Relaxed crystal structures

Ba2Bi2O5 (P21/c), relaxed in HSE06:
{"group": "P2_1/c", "cell": {"a": 7.465, "b": 7.455, "c": 6.289, "beta": 100.48}, "sites": [["Ba", "4e", 0.3664, 0.0737, 0.2217], ["Bi", "4e", 0.13, 0.6164, 0.2379], ["O", "2a", 0, 0, 0], ["O", "4e", 0.3006, 0.7231, 0.9571], ["O", "4e", 0.3183, 0.0873, 0.7773]]}

La2Be2O5 (C2/c), relaxed in HSEsol:
{"group": "C2/c", "cell": {"a": 7.464, "b": 7.272, "c": 7.357, "beta": 91.52}, "sites": [["La", "8f", 0.2379, 0.464, 0.6956], ["Be", "8f", 0.0303, 0.2183, 0.9697], ["O", "4a", 0, 0, 0], ["O", "4c", 0.25, 0.25, 0], ["O", "4e", 0, 0.7489, 0.25], ["O", "8f", 0.0995, 0.3439, 0.4159]]}

Tl2Ti2O5 (C2/m), relaxed in HSE06:
{"group": "C2/m", "cell": {"a": 11.319, "b": 3.788, "c": 6.921, "beta": 95.58}, "sites": [["Tl", "4i", 0.3839, 0, 0.6196], ["Ti", "4i", 0.1497, 0, 0.9113], ["O", "2a", 0, 0, 0], ["O", "4i", 0.1474, 0, 0.6602], ["O", "4i", 0.318, 0, 0.0248]]}
